Relaxed surfaces of AgGa2AsSe2 (I-4m2)

Miller indices refer to the conventional cell with roughly a = 4.1 Å, c = 18.4 Å. A slab's termination, or an adsorbate's site, needn't be the most stable one. Unless it was free, the lattice is the bulk crystal's, which may come from another functional.

A (001) slab (4 Ag, 4 As, 8 Ga and 8 Se atoms), relaxed in r2SCAN+rVV10:
24
Lattice="5.6051 0 0 0 5.6051 0 0 0 32.6355" pbc="T T F"
Ag 0 0 8.4
Se 3.942 1.663 8.892
Se 1.663 3.942 8.892
Ga 2.803 0 10.334
Ga 0 2.803 10.334
As 1.371 1.371 11.759
As 4.234 4.234 11.759
Ga 2.803 2.803 13.123
Ga 0 0 13.211
Se 4.187 1.418 14.591
Se 1.418 4.187 14.591
Ag 2.803 0 16.318
Ag 0 2.803 16.318
Se 1.384 1.384 18.044
Se 4.221 4.221 18.044
Ga 2.803 2.803 19.424
Ga 0 0 19.512
As 4.174 1.431 20.876
As 1.431 4.174 20.876
Ga 2.803 0 22.302
Ga 0 2.803 22.302
Se 1.14 1.14 23.743
Se 4.465 4.465 23.743
Ag 2.803 2.803 24.236

A (001) slab (2 Ag, 2 As, 4 Ga and 4 Se atoms), relaxed in r2SCAN+rVV10 with the first 5 atoms held:
12
Lattice="3.9634 0 0 0 3.9634 0 0 0 30.9101" pbc="T T F"
As 0 1.982 11.759
Ga 0 0 13.169
Se 1.982 0 14.592
Ag 1.982 1.982 16.318
Se 0 1.982 18.043
Ag 0 0 7.235
Se 1.982 0 8.887
Ga 1.982 1.982 10.356
Ga 0 0 19.496
As 1.982 0 20.884
Ga 1.982 1.982 22.349
Se 0 1.982 23.733
